Relaxed structures from a DFT study of tBuOH adsorbed on Ir(111), with a quarter layer of O in fcc hollows (2×2)

They can include metastable forms and reference structures, such as a clean host or a free molecule. Learned potentials proposed many of the starting structures, and made any amorphous part.

A slab (C4H10Ir64O5), relaxed in r2SCAN+rVV10 with the first 32 atoms held:
83
Lattice="10.8437 0 0 -5.4218 9.3909 0 0 0 29" pbc="T T F"
Ir 0 1.565 5
Ir 2.711 1.565 5
Ir 5.422 1.565 5
Ir 8.133 1.565 5
Ir -1.355 3.913 5
Ir 1.355 3.913 5
Ir 4.066 3.913 5
Ir 6.777 3.913 5
Ir -2.711 6.261 5
Ir 0 6.261 5
Ir 2.711 6.261 5
Ir 5.422 6.261 5
Ir -4.066 8.608 5
Ir -1.355 8.608 5
Ir 1.355 8.608 5
Ir 4.066 8.608 5
Ir 1.355 0.783 7.213
Ir 4.066 0.783 7.213
Ir 6.777 0.783 7.213
Ir 9.488 0.783 7.213
Ir 0 3.13 7.213
Ir 2.711 3.13 7.213
Ir 5.422 3.13 7.213
Ir 8.133 3.13 7.213
Ir -1.355 5.478 7.213
Ir 1.355 5.478 7.213
Ir 4.066 5.478 7.213
Ir 6.777 5.478 7.213
Ir -2.711 7.826 7.213
Ir 0 7.826 7.213
Ir 2.711 7.826 7.213
Ir 5.422 7.826 7.213
Ir 1.359 2.348 9.405
Ir 4.072 2.347 9.382
Ir 6.782 2.343 9.398
Ir -1.352 2.35 9.381
Ir -2.704 4.691 9.38
Ir -0.002 4.69 9.379
Ir 2.72 4.688 9.372
Ir 5.425 4.691 9.382
Ir -4.062 7.045 9.382
Ir -1.349 7.042 9.397
Ir 1.359 7.044 9.391
Ir 4.068 7.042 9.397
Ir -5.414 9.387 9.376
Ir -2.709 9.388 9.38
Ir 0.015 9.38 9.403
Ir 2.704 9.382 9.407
Ir 0.053 1.597 11.636
Ir 2.644 1.606 11.635
Ir 5.477 1.609 11.621
Ir 8.08 1.607 11.626
Ir -1.352 3.912 11.562
Ir 1.356 3.863 11.631
Ir 4.067 3.91 11.558
Ir 6.779 3.851 11.632
Ir -2.659 6.289 11.633
Ir -0.067 6.281 11.613
Ir 2.781 6.272 11.6
Ir 5.372 6.291 11.634
Ir -1.369 8.537 11.623
Ir 4.086 8.543 11.619
Ir -4.063 8.61 11.559
Ir 1.357 8.605 11.632
O 4.056 0.787 12.827
O 9.483 0.777 12.842
O 6.778 5.478 12.845
O 1.358 5.514 12.866
O 1.574 8.24 13.814
H 1.54 7.269 13.858
H 5.953 1.304 14.372
H -0.985 8.706 14.624
H 7.672 1.167 14.8
C 6.659 0.871 15.081
C 1.116 8.757 15.128
H -0.368 7.196 15.322
C -0.307 8.286 15.366
H 3.108 8.468 15.907
H 6.437 1.277 16.069
H 2.043 7.061 16.108
C 2.088 8.153 16.131
H -0.64 8.604 16.357
H 1.83 8.479 17.14

A slab (C4H10Ir64O5), relaxed in r2SCAN+rVV10 with the first 32 atoms held:
83
Lattice="10.8437 0 0 -5.4218 9.3909 0 0 0 29" pbc="T T F"
Ir 0 1.565 5
Ir 2.711 1.565 5
Ir 5.422 1.565 5
Ir 8.133 1.565 5
Ir -1.355 3.913 5
Ir 1.355 3.913 5
Ir 4.066 3.913 5
Ir 6.777 3.913 5
Ir -2.711 6.261 5
Ir 0 6.261 5
Ir 2.711 6.261 5
Ir 5.422 6.261 5
Ir -4.066 8.608 5
Ir -1.355 8.608 5
Ir 1.355 8.608 5
Ir 4.066 8.608 5
Ir 1.355 0.783 7.213
Ir 4.066 0.783 7.213
Ir 6.777 0.783 7.213
Ir 9.488 0.783 7.213
Ir 0 3.13 7.213
Ir 2.711 3.13 7.213
Ir 5.422 3.13 7.213
Ir 8.133 3.13 7.213
Ir -1.355 5.478 7.213
Ir 1.355 5.478 7.213
Ir 4.066 5.478 7.213
Ir 6.777 5.478 7.213
Ir -2.711 7.826 7.213
Ir 0 7.826 7.213
Ir 2.711 7.826 7.213
Ir 5.422 7.826 7.213
Ir 1.363 2.343 9.404
Ir 6.781 2.345 9.396
Ir -1.35 2.351 9.379
Ir 4.069 2.352 9.376
Ir -2.702 4.691 9.38
Ir 0.001 4.691 9.38
Ir 2.718 4.694 9.378
Ir 5.423 4.694 9.382
Ir -4.063 7.044 9.382
Ir -1.35 7.043 9.398
Ir 4.068 7.043 9.399
Ir 1.357 7.055 9.41
Ir -5.416 9.386 9.379
Ir -2.712 9.386 9.38
Ir 0.006 9.388 9.386
Ir 2.704 9.384 9.407
Ir 0.058 1.593 11.636
Ir 2.668 1.59 11.63
Ir 5.471 1.622 11.602
Ir 8.083 1.614 11.619
Ir 1.36 3.839 11.633
Ir -1.35 3.912 11.561
Ir 4.067 3.912 11.558
Ir 6.781 3.857 11.631
Ir -2.659 6.289 11.633
Ir -0.066 6.285 11.623
Ir 2.774 6.283 11.621
Ir 5.368 6.293 11.635
Ir -1.374 8.539 11.615
Ir 4.079 8.546 11.625
Ir -4.064 8.608 11.56
Ir 1.357 8.608 11.631
O 9.482 0.786 12.841
O 1.354 5.466 12.833
O 6.778 5.478 12.846
O 4.1 0.767 12.864
O 1.147 8.981 13.808
H 5.709 0.04 13.861
H 2.78 6.876 14.367
H 0.312 6.54 14.665
H 3.517 8.444 14.765
C 2.765 7.712 15.067
C 1.397 8.35 15.128
C 0.291 7.346 15.398
H -0.689 7.829 15.362
H 7.561 0.848 15.859
C 6.791 0.119 16.113
H 5.817 0.616 16.101
H 3.025 7.33 16.056
H 0.419 6.913 16.392
H 1.547 9.143 17.124

A slab (C4H10Ir64O5), relaxed in r2SCAN+rVV10 with the first 32 atoms held:
83
Lattice="10.8437 0 0 -5.4218 9.3909 0 0 0 29" pbc="T T F"
Ir 0 1.565 5
Ir 2.711 1.565 5
Ir 5.422 1.565 5
Ir 8.133 1.565 5
Ir -1.355 3.913 5
Ir 1.355 3.913 5
Ir 4.066 3.913 5
Ir 6.777 3.913 5
Ir -2.711 6.261 5
Ir 0 6.261 5
Ir 2.711 6.261 5
Ir 5.422 6.261 5
Ir -4.066 8.608 5
Ir -1.355 8.608 5
Ir 1.355 8.608 5
Ir 4.066 8.608 5
Ir 1.355 0.783 7.213
Ir 4.066 0.783 7.213
Ir 6.777 0.783 7.213
Ir 9.488 0.783 7.213
Ir 0 3.13 7.213
Ir 2.711 3.13 7.213
Ir 5.422 3.13 7.213
Ir 8.133 3.13 7.213
Ir -1.355 5.478 7.213
Ir 1.355 5.478 7.213
Ir 4.066 5.478 7.213
Ir 6.777 5.478 7.213
Ir -2.711 7.826 7.213
Ir 0 7.826 7.213
Ir 2.711 7.826 7.213
Ir 5.422 7.826 7.213
Ir 1.358 2.346 9.397
Ir 4.07 2.348 9.383
Ir 6.783 2.346 9.396
Ir -1.352 2.35 9.392
Ir -2.702 4.69 9.386
Ir 0 4.691 9.391
Ir 2.719 4.69 9.378
Ir 5.422 4.691 9.382
Ir -4.063 7.045 9.381
Ir -1.352 7.039 9.396
Ir 1.36 7.046 9.381
Ir 4.071 7.04 9.4
Ir -5.414 9.386 9.378
Ir -2.71 9.387 9.383
Ir 0.008 9.386 9.38
Ir 2.711 9.386 9.381
Ir 0.065 1.593 11.627
Ir 2.652 1.599 11.636
Ir 5.477 1.596 11.633
Ir 8.065 1.595 11.629
Ir 1.365 3.845 11.626
Ir 6.767 3.84 11.623
Ir -1.354 3.913 11.594
Ir 4.069 3.913 11.559
Ir -2.655 6.306 11.62
Ir -0.057 6.305 11.628
Ir 2.767 6.292 11.634
Ir 5.36 6.296 11.632
Ir -1.355 8.546 11.632
Ir 4.067 8.539 11.633
Ir -4.065 8.606 11.559
Ir 1.358 8.607 11.56
O 4.066 0.783 12.836
O 9.486 0.785 12.827
O 1.349 5.477 12.834
O 6.779 5.477 12.84
H -1.472 4.198 13.543
H -1.457 2.682 14.522
C -1.181 3.735 14.537
H -1.957 6.406 14.535
H -0.102 3.855 14.637
H 7.176 4.769 14.625
O 7.471 4.277 15.405
C -1.671 6.002 15.512
C -1.979 4.511 15.588
H -0.605 6.193 15.651
H -2.23 6.538 16.28
H 8.946 2.884 17.003
C -1.641 3.943 16.961
H -0.58 4.061 17.182
H -2.222 4.468 17.72

A slab (C4H10Ir64O5), relaxed in rev-vdW-DF2 with the first 32 atoms held:
83
Lattice="10.9141 0 0 -5.4571 9.4519 0 0 0 29.1885" pbc="T T F"
Ir 0 1.575 5.033
Ir 2.729 1.575 5.033
Ir 5.457 1.575 5.033
Ir 8.186 1.575 5.033
Ir -1.364 3.938 5.033
Ir 1.364 3.938 5.033
Ir 4.092 3.938 5.033
Ir 6.821 3.938 5.033
Ir -2.729 6.302 5.033
Ir 0 6.302 5.033
Ir 2.729 6.302 5.033
Ir 5.457 6.302 5.033
Ir -4.092 8.664 5.033
Ir -1.364 8.664 5.033
Ir 1.364 8.664 5.033
Ir 4.092 8.664 5.033
Ir 1.364 0.788 7.26
Ir 4.092 0.788 7.26
Ir 6.821 0.788 7.26
Ir 9.55 0.788 7.26
Ir 0 3.15 7.26
Ir 2.729 3.15 7.26
Ir 5.457 3.15 7.26
Ir 8.186 3.15 7.26
Ir -1.364 5.514 7.26
Ir 1.364 5.514 7.26
Ir 4.092 5.514 7.26
Ir 6.821 5.514 7.26
Ir -2.729 7.877 7.26
Ir 0 7.877 7.26
Ir 2.729 7.877 7.26
Ir 5.457 7.877 7.26
Ir -1.36 2.365 9.441
Ir 4.095 2.367 9.439
Ir -2.722 4.723 9.441
Ir 0.001 4.722 9.441
Ir 2.733 4.725 9.439
Ir 5.458 4.725 9.444
Ir -4.09 7.089 9.444
Ir -5.453 9.447 9.44
Ir -2.73 9.447 9.442
Ir 0.005 9.449 9.447
Ir 1.371 2.358 9.473
Ir 6.825 2.361 9.463
Ir -1.36 7.088 9.465
Ir 1.365 7.102 9.47
Ir 4.094 7.089 9.466
Ir 2.72 9.445 9.468
Ir -1.36 3.937 11.636
Ir 4.093 3.938 11.632
Ir -4.09 8.664 11.634
Ir 0.052 1.601 11.708
Ir 2.69 1.597 11.703
Ir 5.499 1.629 11.673
Ir 8.142 1.62 11.692
Ir 1.367 3.872 11.705
Ir 6.824 3.886 11.703
Ir -2.681 6.327 11.705
Ir -0.06 6.321 11.693
Ir 2.785 6.32 11.693
Ir 5.407 6.331 11.708
Ir -1.383 8.6 11.685
Ir 4.105 8.608 11.697
Ir 1.365 8.662 11.707
O 9.543 0.789 12.937
O 1.363 5.501 12.929
O 6.822 5.513 12.939
O 4.13 0.77 12.96
H 5.717 0.041 13.946
O 1.139 9.052 13.911
H 2.802 6.964 14.469
H 0.312 6.572 14.745
H 3.51 8.541 14.926
C 2.755 7.788 15.194
C 1.371 8.407 15.236
H -0.723 7.853 15.444
C 0.272 7.382 15.486
H 7.535 0.858 16.005
C 6.765 0.109 16.235
H 5.778 0.596 16.213
H 2.999 7.381 16.186
H 0.396 6.941 16.486
H 1.475 9.182 17.254

A slab (C4H10Ir64O5), relaxed in vdW-DF2 with the first 32 atoms held:
83
Lattice="11.2731 0 0 -5.6365 9.7628 0 0 0 30.1484" pbc="T T F"
Ir 0 1.627 5.198
Ir 2.818 1.627 5.198
Ir 5.637 1.627 5.198
Ir 8.455 1.627 5.198
Ir -1.409 4.068 5.198
Ir 1.409 4.068 5.198
Ir 4.227 4.068 5.198
Ir 7.045 4.068 5.198
Ir -2.818 6.509 5.198
Ir 0 6.509 5.198
Ir 2.818 6.509 5.198
Ir 5.637 6.509 5.198
Ir -4.227 8.949 5.198
Ir -1.409 8.949 5.198
Ir 1.409 8.949 5.198
Ir 4.227 8.949 5.198
Ir 1.409 0.814 7.499
Ir 4.227 0.814 7.499
Ir 7.045 0.814 7.499
Ir 9.864 0.814 7.499
Ir 0 3.254 7.499
Ir 2.818 3.254 7.499
Ir 5.637 3.254 7.499
Ir 8.455 3.254 7.499
Ir -1.409 5.695 7.499
Ir 1.409 5.695 7.499
Ir 4.227 5.695 7.499
Ir 7.045 5.695 7.499
Ir -2.818 8.136 7.499
Ir 0 8.136 7.499
Ir 2.818 8.136 7.499
Ir 5.637 8.136 7.499
Ir -1.406 2.442 9.742
Ir 4.229 2.444 9.741
Ir -2.809 4.877 9.74
Ir 0.001 4.879 9.742
Ir 2.825 4.879 9.738
Ir 5.637 4.881 9.743
Ir -4.226 7.322 9.743
Ir -5.63 9.758 9.739
Ir -2.819 9.76 9.742
Ir 0.006 9.76 9.748
Ir 1.413 2.439 9.774
Ir 7.046 2.441 9.763
Ir -1.408 7.323 9.764
Ir 1.409 7.334 9.773
Ir 4.226 7.323 9.765
Ir 2.811 9.758 9.769
Ir -1.401 4.064 12.005
Ir 4.229 4.067 12.004
Ir -4.223 8.949 12.005
Ir 0.102 1.678 12.117
Ir 2.733 1.677 12.117
Ir 5.721 1.706 12.081
Ir 8.357 1.703 12.098
Ir 1.416 3.952 12.115
Ir 7.048 3.978 12.109
Ir -2.738 6.553 12.111
Ir -0.113 6.557 12.098
Ir 2.924 6.554 12.1
Ir 5.549 6.561 12.113
Ir -1.43 8.837 12.091
Ir 4.244 8.841 12.097
Ir 1.413 8.944 12.068
O 9.855 0.817 13.237
O 1.406 5.695 13.235
O 4.26 0.798 13.271
O 7.045 5.696 13.274
O 1.165 9.33 14.45
H 0.258 9.689 14.5
H 3.126 7.526 15.012
H 0.734 6.758 15.325
H 3.599 9.18 15.451
C 2.975 8.33 15.734
C 1.502 8.738 15.804
H -0.474 7.848 16.036
C 0.575 7.542 16.066
H 7.553 0.967 16.574
H 3.297 7.97 16.714
C 6.915 0.115 16.813
H 5.872 0.444 16.805
H 0.778 7.128 17.057
H 1.514 9.534 17.823
